Computed properties of Ta2Zr3 (Fmmm)

Ta2Zr3 was built from Ta2Nb3 (Fmmm; itself a constructed crystal) by replacing Nb by Zr.

r2SCAN: meta-GGA DFT, gave the structure
HSE06: hybrid DFT, relaxed for itself
PBEsol: plane-wave DFT, relaxed for itself
MACE-MPA-0: machine-learned potential, relaxed for itself

Computing times, on virtual CPUs of a shared AMD EPYC server
Method | k-points | One run
r2SCAN | 14×14×14 | 2.9 min on 1 CPU
PBEsol | 14×14×14 | 83 s on 1 CPU
HSE06 | 11×11×11 | 36 s on 16 CPUs
MACE-MPA-0 | n/a | under 1 s on 1 CPU
One run is the wall time to compute the 5-atom cell from scratch, at fixed geometry with those k-points, plus any analysis of its bands, orbitals and charges, which differs between methods.

A machine-learned potential finds that this structure, once disturbed, distorts and gains at least 5 meV per atom. HSE06 tends to make a metal's bands too wide and its moments too large, so a GGA is often nearer to measurement. The density of states is a broadened average over interpolated bands, and can be 20% or more from the value at the Fermi level itself.

Property | Method and value
Formation energy (eV/atom) | r2SCAN gives 0.128, HSE06 gives 0.164, PBEsol gives 0.091, MACE-MPA-0 gives 0.096
Volume per atom (Å³) | r2SCAN gives 20.89, HSE06 gives 20.91, PBEsol gives 20.11, MACE-MPA-0 gives 21.05
Bulk modulus (GPa) | PBEsol gives 119
Density of states at E_F (states/eV per atom) | r2SCAN gives 1.52, HSE06 gives 1.24, PBEsol gives 1.56
Shear modulus (GPa) | PBEsol gives 21
Debye temperature from elasticity (K) | PBEsol gives 176

It has no band gap in r2SCAN, and the states at the Fermi level are mainly Zr d and Ta d. It has none in HSE06 either.

At 0 K, r2SCAN finds no imaginary vibration at the zone centre, though HSE06 finds a vibration that is very soft or unstable. In r2SCAN it is unstable against its elements.

The crystal is orthorhombic (Fmmm). Its primitive cell in extended XYZ format, in Å:
5
Lattice="1.6809 2.4558 0 -1.6809 2.4558 0 1.6809 0 12.6498" pbc="T T T"
Zr 0 0 0
Zr 1.681 2.456 9.857
Zr 0 2.456 2.792
Ta 1.681 2.456 5.233
Ta 0 2.456 7.417